Relaxed structures: amorphous Ga54Sn46 oxide

A learned potential made each cell by melting and quenching, and DFT then relaxed it at 0 K.

A cell of the glass, with its volume free (Ga20O64Sn17), relaxed in r2SCAN+rVV10:
101
Lattice="10.8399 0 0 0 10.8399 0 0 0 10.8399" pbc="T T T"
Sn 8.403 3.907 0.219
O 10.388 3.45 0.304
Sn 6.886 8.365 0.288
O 10.389 9.11 0.601
O 4.969 9.117 0.697
Ga 6.834 1.057 0.827
Sn 5.304 5.365 0.887
O 7.535 10.217 0.904
O 9.824 0.649 1.018
O 1.959 3.995 1.158
O 7.447 5.357 1.177
O 1.453 1.461 1.329
O 0.429 6.556 1.349
O 3.478 6.372 1.435
O 2.357 9.142 1.576
Sn 3.358 2.638 1.741
Ga 0.722 8.254 1.728
Ga 10.391 2.205 1.789
O 5.022 3.671 1.813
Ga 1.834 5.642 1.918
O 8.127 8.04 1.951
O 3.931 0.758 2.146
O 8.622 2.994 2.061
Sn 9.119 9.851 2.135
Ga 2.214 0.026 2.284
O 5.754 6.895 2.33
Sn 4.112 8.155 2.274
O 6.485 1.42 2.676
Sn 7.611 6.403 3.032
O 10.769 9.159 3.226
Ga 7.331 2.92 3.404
Ga 5.123 0.531 3.58
O 10.836 2.167 3.575
O 4.893 9.519 3.59
O 2.896 2.651 3.695
O 6.857 4.658 3.733
O 1.675 5.316 3.75
O 8.675 10.809 3.789
O 9.397 6.142 3.888
O 3.031 7.791 4.064
O 2.165 10.53 4.079
Sn 1.319 3.433 4.559
Ga 9.495 1.328 4.653
O 7.262 7.348 4.943
O 8.265 2.626 5.007
O 5.3 2.815 4.992
Ga 2.901 6.169 5.008
Ga 3.603 9.397 5.06
Sn 0.635 9.784 5.11
O 4.796 6.009 5.24
Ga 5.838 4.494 5.267
O 4.495 0.483 5.417
Sn 9.189 7.101 5.601
O 2.704 4.379 5.804
Ga 3.755 2.336 5.856
O 10.702 3.458 5.907
O 10.472 0.483 6.013
O 10.819 8.146 5.973
O 1.952 1.885 6.088
Ga 5.855 7.26 6.172
Ga 8.883 3.87 6.386
O 4.982 8.871 6.363
O 2.213 9.447 6.374
O 7.163 4.668 6.58
O 9.568 5.617 6.905
O 2.521 6.694 6.856
Ga 5.416 10.61 6.933
O 7.192 0.002 7.276
Sn 0.379 2.025 7.33
O 8.414 7.938 7.334
O 3.951 3.21 7.649
O 9.259 2.525 7.726
Sn 2.678 4.845 7.766
O 5.715 6.375 7.832
Sn 1.686 8.236 7.95
O 6.506 2.623 8.103
O 4.358 0.407 8.328
Ga 7.907 1.46 8.447
Ga 6.597 4.671 8.394
Ga 7.854 9.369 8.381
O 1.137 3.756 8.456
O 0.619 9.715 8.644
Sn 9.392 6.666 8.702
O 0.498 6.839 8.83
Ga 4.512 7.054 9.1
O 3.447 8.577 9.078
O 8.841 10.788 9.116
Sn 4.858 2.299 9.225
O 0.584 1.406 9.303
O 8.325 5.002 9.312
O 6.211 9.156 9.262
O 3.331 5.656 9.407
Ga 4.634 10.023 9.823
O 8.468 8.038 9.858
O 5.671 4.15 9.988
Sn 10.532 10.585 10.117
Sn 1.326 3.007 10.315
O 7.757 2.133 10.43
O 3.244 2.454 10.433
O 5.765 6.807 10.45
O 5.358 0.864 10.591

A cell of the glass, with its volume free (Ga20O64Sn17), relaxed in r2SCAN+rVV10:
101
Lattice="10.6449 0 0 0 10.6449 0 0 0 10.6449" pbc="T T T"
O 2.612 0.962 0.093
O 8.021 2.36 0.22
O 9.752 8.118 0.253
Ga 3.599 4.713 0.512
O 7.14 10.299 0.707
O 7.078 7.388 0.79
O 5.517 2.268 0.867
Ga 5.883 8.951 1.071
Ga 2.32 9.577 1.058
Sn 9.143 9.912 1.144
O 0.545 10.397 1.121
O 9.717 5.008 1.269
O 2.072 5.583 1.299
O 4.163 10.043 1.336
Ga 7.054 1.392 1.545
O 5.04 5.403 1.474
O 0.464 2.406 1.654
Sn 9.085 6.832 1.711
Sn 3.933 1.397 1.788
O 3.183 3.268 1.846
Ga 1.388 3.954 1.992
O 8.667 0.847 2.491
O 8.592 8.627 2.6
O 2.044 8.735 2.728
O 5.744 8.655 2.937
O 5.815 1.007 3.064
Ga 10.028 1.963 3.057
Sn 1.83 6.684 3.115
O 7.918 6.103 3.152
O 6.805 3.648 3.283
O 10.503 6.875 3.259
Sn 5.112 4.977 3.402
O 3.152 0.752 3.664
O 1.552 4.692 3.674
O 9.727 3.586 3.877
O 3.653 6.349 3.877
Sn 7.242 7.823 4.048
Ga 8.215 4.564 4.091
Ga 5.319 10.11 4.152
Ga 2.271 9.704 4.317
Ga 6.236 2.27 4.483
O 4.625 3.323 4.524
O 10.405 1.032 4.591
O 5.974 6.308 4.694
O 10.014 9.197 4.901
O 7.054 9.694 4.899
O 3.938 9.127 4.975
Ga 0.574 3.986 5.052
O 1.738 7.602 5.126
Sn 8.754 0.035 5.181
Ga 3.484 2.024 5.256
O 1.725 2.534 5.326
O 7.778 1.84 5.439
Sn 10.27 7.393 5.511
O 5.147 0.91 5.58
O 10.34 5.423 5.793
O 8.183 7.211 5.758
Sn 3.75 7.277 5.785
O 7.56 4.448 5.872
O 1.775 10.398 6.008
Sn 0.618 1.347 6.542
O 4.472 5.564 6.525
O 10.263 3.097 6.68
O 5.545 7.881 6.735
Sn 6.568 5.989 6.757
Ga 8.413 3.19 6.93
O 9.532 0.334 7.061
O 3.726 2.383 7.157
O 1.966 4.781 7.217
Ga 5.353 0.587 7.413
O 10.487 7.256 7.557
Ga 2.263 9.582 7.607
O 2.902 7.799 7.705
Sn 0.135 5.144 7.824
Sn 3.782 4.291 7.877
O 6.912 10.156 7.909
O 5.835 4.193 8.113
O 3.807 10.411 8.098
O 7.675 2.157 8.255
Ga 6.259 8.495 8.323
O 1.492 1.36 8.385
O 8.907 4.592 8.35
Ga 8.392 0.487 8.52
O 7.01 6.817 8.606
O 0.903 9.602 8.825
Ga 3.335 1.52 8.973
O 5.262 1.421 9.071
Ga 3.633 7.63 9.429
Sn 0.458 7.796 9.433
Sn 6.33 2.958 9.684
O 0.058 3.058 9.717
O 3.472 3.452 9.701
O 0.517 5.841 9.663
O 4.315 5.926 9.694
O 5.206 8.507 9.894
O 9.445 0.238 9.979
Sn 0.604 1.25 10.299
Sn 9.105 4.029 10.338
Ga 6.206 6.216 10.318
O 7.131 4.649 10.481
O 2.262 8.099 10.562

A cell of the glass, with its volume free (Ga20O64Sn17), relaxed in r2SCAN+rVV10:
101
Lattice="10.6585 0 0 0 10.6585 0 0 0 10.6585" pbc="T T T"
O 8.673 8.637 0.114
Ga 9.951 7.31 0.165
O 6.16 9.683 0.304
Ga 4.587 3.451 0.427
Sn 1.323 10.318 0.617
O 3.903 7.843 0.72
O 3.353 10.615 0.686
O 8.562 0.734 0.854
O 2.707 3.398 1.031
O 0.811 8.437 0.977
O 5.401 1.611 1.097
Ga 2.223 7.221 1.229
Ga 9.341 4.86 1.426
Ga 8.011 9.717 1.478
O 8.422 3.146 1.601
O 0.214 3.67 1.592
Ga 5.498 8.088 1.571
O 10.549 6.318 1.661
O 0.519 0.575 2.141
O 5.146 4.222 2.094
O 7.22 8.27 2.304
Sn 4.29 0.537 2.393
O 2.737 5.828 2.371
Sn 9.509 1.541 2.553
Ga 1.769 4.229 2.61
O 7.934 5.313 2.607
O 4.78 9.341 2.919
Sn 6.824 3.693 2.996
O 5.464 6.808 3.074
O 8.732 10.347 3.132
Ga 0.349 6.931 3.422
Ga 4.281 5.335 3.538
Ga 7.572 6.841 3.49
O 1.761 8.102 3.459
O 2.712 0.603 3.682
O 7.696 2.045 3.675
O 9.335 7.589 3.89
O 3.013 3.737 3.956
O 0.622 5.163 3.975
O 5.092 1.479 4.093
O 10.408 2.468 4.137
Ga 2.018 9.626 4.424
O 5.798 4.275 4.631
Sn 5.231 8.292 4.643
Ga 6.795 0.95 4.849
Sn 8.904 9.325 4.851
Sn 3.374 2.112 5.035
O 6.698 9.747 5.014
O 0.276 10.076 4.975
Ga 10.221 4.312 5.207
O 8.514 4.996 5.152
O 4.126 6.587 5.153
O 7.001 7.229 5.251
O 3.614 9.301 5.577
Sn 10.574 1.273 5.766
O 8.628 0.445 5.891
O 1.977 1.305 6.202
Ga 6.002 3.597 6.359
O 6.67 1.867 6.486
O 9.378 8.257 6.487
O 4.204 3.003 6.632
O 10.302 3.074 6.616
Sn 8.481 6.382 6.583
O 10.462 5.64 6.882
Ga 4.31 6.112 6.882
O 1.552 8.195 7.246
O 2.764 5.273 7.439
Ga 3.27 8.973 7.415
O 5.682 5.021 7.521
Ga 7.386 0.445 7.595
O 0.031 0.476 7.599
O 8.155 4.619 7.882
Sn 10.409 9.167 8.038
O 4.282 7.557 8.087
Ga 9.881 4.014 8.17
Sn 1.239 6.356 8.238
O 7.469 7.091 8.176
O 5.952 9.881 8.227
Ga 3.61 3.719 8.32
O 3.526 10.593 8.327
Sn 1.813 0.977 8.386
O 1.887 2.976 8.501
O 8.541 9.898 8.49
O 10.296 7.413 8.999
O 6.834 1.35 9.165
O 1.226 9.756 9.326
O 0.402 4.873 9.387
Sn 7.038 5.436 9.377
Sn 7.137 8.67 9.373
O 4.228 2.304 9.518
O 9.64 2.789 9.588
Sn 5.018 0.472 9.819
O 4.26 4.86 9.769
Ga 4.105 6.738 9.855
O 2.217 6.686 9.994
O 1.144 1.364 10.271
O 6.048 7.018 10.281
Sn 7.938 2.311 10.444
Sn 1.112 3.314 10.442
O 6.574 3.797 10.412
O 8.704 5.747 10.571

A cell of the glass, with its volume free (Ga20O64Sn17), relaxed in r2SCAN+rVV10:
101
Lattice="10.6472 0 0 0 10.6472 0 0 0 10.6472" pbc="T T T"
O 1.947 7.01 0.054
O 9.715 7.324 0.227
O 2.348 10.098 0.188
O 5.204 0.317 0.317
O 7.005 8.607 0.328
Ga 5.223 4.752 0.479
Ga 8.404 9.895 0.577
Sn 6.695 1.701 0.755
O 3.214 1.751 0.836
O 4.311 8.685 0.851
Ga 2.254 3.267 0.964
O 3.527 4.571 1.336
O 0.333 0.798 1.464
Ga 3.789 10.583 1.62
O 8.149 0.76 1.773
O 7.841 6.594 1.827
Ga 6.046 7.629 1.817
Sn 2.58 7.718 1.836
O 8.432 3.38 1.868
O 0.75 3.421 2.017
Ga 9.692 7.458 2.061
O 5.854 5.041 2.249
O 0.675 8.397 2.21
O 5.761 2.501 2.273
O 8.838 9.089 2.275
Sn 9.688 1.991 2.475
Ga 7.671 4.865 2.544
O 4.357 7.125 2.634
Ga 0.793 10.205 2.826
O 2.668 9.51 2.903
O 2.118 5.986 2.985
Sn 4.049 5.222 3.238
O 4.591 0.277 3.298
O 9.932 6.118 3.396
Sn 0.639 4.68 3.527
O 6.504 8.466 3.48
O 9.971 0.29 3.889
O 1.767 0.971 3.982
Sn 8.092 9.743 4.037
Sn 5.476 1.904 4.101
O 10.166 2.973 4.246
O 7.393 0.937 4.32
O 3.897 3.431 4.265
O 7.716 5.266 4.364
Sn 3.204 10.411 4.756
O 4.886 6.096 4.922
Ga 8.82 6.625 4.933
O 9.383 8.416 4.952
Ga 5.627 7.961 5.061
Ga 0.476 1.556 5.238
O 6.72 3.08 5.223
O 1.559 4.741 5.242
O 4.018 8.745 5.679
O 4.614 0.907 5.786
Ga 8.062 1.898 5.785
Sn 6.303 4.985 5.809
O 6.751 9.477 5.851
Ga 2.988 3.666 5.983
O 6.993 6.977 6.091
O 1.622 9.939 6.059
O 1.382 7.379 6.264
O 1.769 2.286 6.449
O 9.703 1.387 6.488
O 9.617 6.196 6.507
Ga 0.068 8.784 6.46
O 4.71 4.021 6.734
Ga 0.788 5.644 6.759
Ga 5.691 0.098 7.193
Ga 7.607 8.357 7.285
Sn 2.722 8.561 7.327
O 9.167 9.452 7.335
O 7.268 1.229 7.354
O 10.233 3.994 7.452
O 7.182 4.426 7.577
O 2.242 4.596 7.574
Sn 0.953 2.851 8.296
Sn 8.983 5.306 8.311
O 6.334 9.25 8.325
Sn 8.925 0.521 8.403
O 4.891 1.598 8.398
Sn 5.597 3.442 8.431
O 1.023 8.925 8.386
O 3.963 9.827 8.39
O 3.72 7.21 8.529
O 8.101 7.14 8.62
O 0.521 6.194 8.688
O 1.864 1.193 8.955
O 10.171 1.77 9.332
Sn 2.527 5.606 9.318
O 4.291 4.605 9.46
Sn 3.621 0.736 9.693
Ga 0.382 7.814 9.72
Sn 5.155 8.375 9.699
O 7.65 0.578 9.955
O 1.602 3.875 9.98
O 9.895 9.838 10.03
O 8.412 4.995 10.134
Ga 0.724 0.346 10.306
O 6.257 3.328 10.337
Ga 7.887 6.76 10.502
O 5.792 6.554 10.642

A cell of the glass, with its volume free (Ga20O64Sn17), relaxed in r2SCAN+rVV10:
101
Lattice="10.7281 0 0 0 10.7281 0 0 0 10.7281" pbc="T T T"
O 3.323 5.1 0.006
O 8.925 6.536 0.317
Ga 4.097 8.225 0.303
O 7.849 3.766 0.538
O 6.25 6.511 0.533
Ga 7.615 7.815 0.61
O 8.849 9.398 0.63
Ga 5.718 0.293 0.8
O 0.774 0.71 0.827
O 10.428 2.969 0.823
Sn 9.589 4.786 1.11
Ga 1.391 9.726 1.179
O 0.567 8.115 1.283
O 2.809 2.808 1.703
O 5.196 4.428 1.97
O 4.133 7.644 2.003
O 6.6 9.814 1.951
O 0.462 5.247 2.15
Ga 5.376 6.294 2.119
Ga 6.942 3.789 2.184
O 4.55 0.502 2.309
Ga 10.635 1.854 2.314
O 9.055 0.932 2.471
O 8.145 7.802 2.589
Sn 8.582 9.764 2.605
O 8.148 5.09 2.76
O 2.136 10.201 2.828
Ga 2.939 1.269 2.937
Ga 3.627 3.999 2.895
O 6.679 2.215 2.978
O 3.156 5.676 3.415
Ga 5.656 10.33 3.553
O 1.183 1.687 3.693
Sn 1.117 6.085 3.719
O 9.696 2.981 3.759
O 5.882 6.533 3.872
O 3.775 2.618 4.057
O 10.037 9.582 4.063
Sn 7.948 6.615 4.189
Ga 3.974 7.268 4.212
O 1.971 7.815 4.219
Sn 8.121 1.752 4.271
O 7.53 10.432 4.288
O 4.65 8.972 4.468
Sn 1.238 9.652 4.553
O 10.128 6.364 4.783
O 1.517 4.404 4.899
Ga 0.349 2.907 5.013
O 5.261 0.607 5.132
Ga 4.978 2.412 5.45
O 8.094 8.107 5.633
O 6.885 2.676 5.659
O 2.616 10.639 5.676
Ga 8.972 9.809 5.772
O 9.1 0.992 5.898
O 5.042 4.338 5.882
O 7.914 5.616 5.967
O 3.54 6.624 5.963
Sn 3.024 4.647 6.31
Sn 4.539 9.86 6.273
O 9.65 3.703 6.357
O 0.247 9.302 6.365
O 0.644 1.979 6.614
O 3.417 2.666 6.718
Sn 10.007 5.611 6.661
Ga 2.265 1.281 6.95
Sn 6.797 4.283 6.894
O 5.609 8.274 7.089
Ga 9.519 2.114 7.346
O 1.154 5.142 7.351
Sn 7.519 7.747 7.621
O 8.216 9.793 7.556
O 4.634 0.492 7.713
Ga 4.153 7.176 7.676
O 3.194 8.88 7.692
O 9.37 6.88 8.037
O 3.616 5.278 8.149
Sn 1.201 9.117 8.08
O 7.844 3.096 8.203
O 6.453 5.864 8.201
O 1.884 0.323 8.555
O 1.421 7.317 9.036
O 9.78 1.306 9.053
Sn 1.88 5.251 9.265
Sn 3.76 10.522 9.305
O 10.409 9.255 9.369
O 1.89 3.028 9.525
O 4.386 7.197 9.536
O 7.486 8.428 9.539
Sn 8.547 10.258 9.511
O 5.481 3.707 9.843
Ga 5.355 5.617 9.784
Ga 7.153 2.76 9.873
Ga 0.472 1.918 10.171
O 0.132 5.348 10.181
O 7.147 0.938 10.317
Sn 10.531 7.417 10.299
O 5.191 9.612 10.396
O 4.322 1.315 10.487
Sn 3.631 3.137 10.637
O 2.632 9.351 10.562

A cell of the glass, with its volume free (Ga20O64Sn17), relaxed in r2SCAN+rVV10:
101
Lattice="10.7331 0 0 0 10.7331 0 0 0 10.7331" pbc="T T T"
O 2.191 2.921 0.303
O 9.864 7.502 0.304
Ga 2.822 4.655 0.397
O 10.732 4.656 0.426
O 5.523 10.255 0.416
O 3.938 7.769 0.464
Sn 3.486 9.755 0.863
O 7.698 1.541 1.12
O 7.519 4.464 1.065
Ga 9.418 0.983 1.237
O 1.553 10.4 1.212
Sn 7.995 6.788 1.279
O 0.014 2.251 1.355
Sn 10.524 9.06 1.484
Sn 5.764 1.051 1.732
Ga 2 1.592 1.688
O 3.751 0.831 1.889
O 3.567 5.102 1.973
Ga 10.074 4.114 2.071
O 8.561 8.523 2.261
Sn 4.265 6.893 2.366
O 9.167 5.764 2.542
O 6.281 6.846 2.607
O 0.835 7.883 2.635
O 5.683 2.835 2.673
O 9.836 10.668 2.683
Ga 7.157 3.958 2.809
O 3.648 8.815 2.753
O 8.786 3.031 3.155
O 6.578 0.14 3.308
O 2.379 2.598 3.298
O 0.321 4.552 3.604
Ga 4.144 2.998 3.728
Sn 8.355 9.834 3.817
Sn 2.05 8.338 4.104
O 3.23 6.727 4.197
O 7.408 5.058 4.302
Ga 9.6 5.512 4.416
Ga 6.993 6.912 4.406
O 4.749 4.51 4.513
O 1.904 10.31 4.47
Ga 1.222 3.283 4.595
O 4.525 1.398 4.737
O 6.99 8.739 4.821
O 0.111 1.815 5.011
Ga 6.296 0.963 5.058
Sn 8.932 2.483 5.122
O 8.94 7.052 5.112
O 8.196 0.621 5.166
O 9.951 9.594 5.207
Ga 3.414 0.149 5.433
O 6.88 2.74 5.404
O 5.548 6.752 5.631
Ga 0.598 0.129 5.733
O 2.199 4.311 5.744
Ga 3.761 5.664 5.683
Ga 6.246 4.46 5.792
O 1.058 7.801 5.76
O 9.762 4.235 5.853
O 3.92 9.23 6.06
O 2.26 1.218 6.439
Sn 5.779 8.587 6.547
Sn 9.468 8.284 6.664
O 6.258 10.619 6.715
O 4.82 4.592 7.022
O 7.552 5.202 6.979
O 8.849 2.153 7.167
O 2.77 6.287 7.402
O 7.607 7.962 7.434
Ga 1.658 8.194 7.44
Ga 1.859 4.634 7.5
O 0.906 10.067 7.504
Ga 7.794 0.616 7.567
Sn 9.047 4.058 7.849
O 9.082 10.068 7.864
O 4.619 1.668 8.088
O 10.684 7.498 8.118
O 5.286 7.449 8.278
Sn 2.568 1.287 8.383
O 0.287 4.465 8.443
O 2.707 3.345 8.525
Sn 7.027 6.374 8.63
Sn 4.745 3.593 8.721
Ga 10.473 10.602 8.937
O 6.668 4.159 9.02
O 2.552 8.554 8.958
O 8.863 5.658 9.138
O 7.097 1.126 9.183
O 0.702 1.471 9.15
Sn 3.625 6.964 9.324
Ga 5.318 0.689 9.6
O 9.216 2.935 9.669
O 3.456 0.163 9.788
Sn 10.686 6.203 9.775
O 4.285 5.122 9.958
O 1.923 6.026 10.13
Ga 0.347 3.011 10.246
Sn 7.362 2.936 10.428
O 6.861 7.093 10.473
O 5.364 2.356 10.661
O 9.869 10.365 10.701
